Relaxed structures from a DFT study of WF adsorbed on Si-terminated tetragonal WSi2(112)

They can include metastable forms and reference structures, such as a clean host or a free molecule. Learned potentials proposed many of the starting structures, and made any amorphous part.

A slab (FSi60W25), relaxed in rev-vdW-DF2 with the first 48 atoms held:
86
Lattice="12.8777 0 0 -3.2607 9.6582 0 0 0 25" pbc="T T F"
Si 3.079 3.092 6
Si 9.518 3.092 6
Si -0.154 6.311 6
Si 6.285 6.311 6
Si 3.051 9.531 6
Si 9.49 9.531 6
Si 5.51 2.3 6.67
Si 11.949 2.3 6.67
Si 2.276 5.519 6.67
Si 8.715 5.519 6.67
Si -0.957 8.739 6.67
Si 5.482 8.739 6.67
W 1.479 1.485 7.322
W 7.918 1.485 7.322
W 4.685 4.705 7.322
W 11.124 4.705 7.322
W 1.451 7.924 7.322
W 7.89 7.924 7.322
Si 3.887 0.671 7.973
Si 10.326 0.671 7.973
Si 0.654 3.89 7.973
Si 7.093 3.89 7.973
Si 3.86 7.109 7.973
Si 10.299 7.109 7.973
Si 3.085 3.098 8.643
Si 9.524 3.098 8.643
Si -0.148 6.317 8.643
Si 6.29 6.317 8.643
Si 3.057 9.537 8.643
Si 9.496 9.537 8.643
W 5.493 2.283 9.294
W 11.932 2.283 9.294
W 2.26 5.503 9.294
W 8.699 5.503 9.294
W -0.973 8.722 9.294
W 5.465 8.722 9.294
Si 1.462 1.468 9.946
Si 7.901 1.468 9.946
Si 4.668 4.688 9.946
Si 11.107 4.688 9.946
Si 1.435 7.907 9.946
Si 7.874 7.907 9.946
Si 3.893 0.676 10.616
Si 10.332 0.676 10.616
Si 0.66 3.896 10.616
Si 7.099 3.896 10.616
Si 3.866 7.115 10.616
Si 10.304 7.115 10.616
W 6.282 6.309 11.245
W 3.074 3.089 11.272
W 9.512 3.104 11.283
W -0.149 6.302 11.269
W 3.058 9.532 11.29
W 9.485 9.527 11.312
Si 5.504 2.297 11.879
Si 11.926 2.296 11.889
Si 2.269 5.518 11.877
Si 8.715 5.505 11.89
Si -0.969 8.719 11.886
Si 5.471 8.734 11.888
Si 7.867 7.899 12.544
Si 1.469 1.472 12.718
Si 4.658 4.668 12.748
Si 7.911 1.459 12.776
Si 11.101 4.691 12.78
Si 1.428 7.896 12.799
W 3.905 0.705 13.18
W 10.347 0.676 13.195
W 0.685 3.92 13.182
W 7.112 3.928 13.189
W 3.9 7.13 13.19
W 10.312 7.129 13.195
Si 3.073 3.053 13.889
Si 9.531 3.072 13.898
Si -0.163 6.296 13.888
Si 6.269 6.29 13.882
Si 3.044 9.52 13.898
Si 9.453 9.472 14.066
Si 5.601 2.327 14.387
Si 12.097 2.271 14.374
Si 2.467 5.452 14.381
Si 8.673 5.619 14.431
Si 5.594 8.689 14.431
Si -0.885 8.77 14.379
W 7.864 7.891 15.159
F 7.859 7.876 17.04

A slab (FSi60W25), relaxed in rev-vdW-DF2 with the first 48 atoms held:
86
Lattice="12.8777 0 0 -3.2607 9.6582 0 0 0 25" pbc="T T F"
Si 3.079 3.092 6
Si 9.518 3.092 6
Si -0.154 6.311 6
Si 6.285 6.311 6
Si 3.051 9.531 6
Si 9.49 9.531 6
Si 5.51 2.3 6.67
Si 11.949 2.3 6.67
Si 2.276 5.519 6.67
Si 8.715 5.519 6.67
Si -0.957 8.739 6.67
Si 5.482 8.739 6.67
W 1.479 1.485 7.322
W 7.918 1.485 7.322
W 4.685 4.705 7.322
W 11.124 4.705 7.322
W 1.451 7.924 7.322
W 7.89 7.924 7.322
Si 3.887 0.671 7.973
Si 10.326 0.671 7.973
Si 0.654 3.89 7.973
Si 7.093 3.89 7.973
Si 3.86 7.109 7.973
Si 10.299 7.109 7.973
Si 3.085 3.098 8.643
Si 9.524 3.098 8.643
Si -0.148 6.317 8.643
Si 6.29 6.317 8.643
Si 3.057 9.537 8.643
Si 9.496 9.537 8.643
W 5.493 2.283 9.294
W 11.932 2.283 9.294
W 2.26 5.503 9.294
W 8.699 5.503 9.294
W -0.973 8.722 9.294
W 5.465 8.722 9.294
Si 1.462 1.468 9.946
Si 7.901 1.468 9.946
Si 4.668 4.688 9.946
Si 11.107 4.688 9.946
Si 1.435 7.907 9.946
Si 7.874 7.907 9.946
Si 3.893 0.676 10.616
Si 10.332 0.676 10.616
Si 0.66 3.896 10.616
Si 7.099 3.896 10.616
Si 3.866 7.115 10.616
Si 10.304 7.115 10.616
W 3.07 3.09 11.266
W 9.508 3.093 11.328
W -0.157 6.309 11.287
W 6.288 6.301 11.306
W 3.053 9.515 11.267
W 9.486 9.54 11.28
Si 5.491 2.27 11.924
Si 11.931 2.311 11.894
Si 2.28 5.51 11.883
Si 8.718 5.537 11.905
Si 5.495 8.721 11.889
Si -0.936 8.756 11.873
Si 7.882 1.44 12.719
Si 1.452 1.473 12.727
Si 4.655 4.687 12.716
Si 11.093 4.697 12.801
Si 1.446 7.92 12.763
Si 7.835 7.883 12.818
W 7.116 3.883 13.08
W 3.919 0.712 13.197
W 10.361 0.7 13.194
W 0.685 3.933 13.197
W 3.922 7.13 13.201
W 10.354 7.188 13.177
Si 3.027 3.088 13.87
Si -0.195 6.334 13.891
Si 9.466 9.533 13.885
Si 3.011 9.587 13.897
Si 9.482 3.104 14.019
Si 6.296 6.207 14.058
Si 12.086 2.283 14.407
Si 2.158 5.787 14.385
Si -0.975 8.925 14.367
Si 5.411 8.915 14.388
Si 5.315 2.834 14.607
Si 8.926 5.915 14.676
W 7.546 4.138 15.488
F 7.86 2.899 16.9
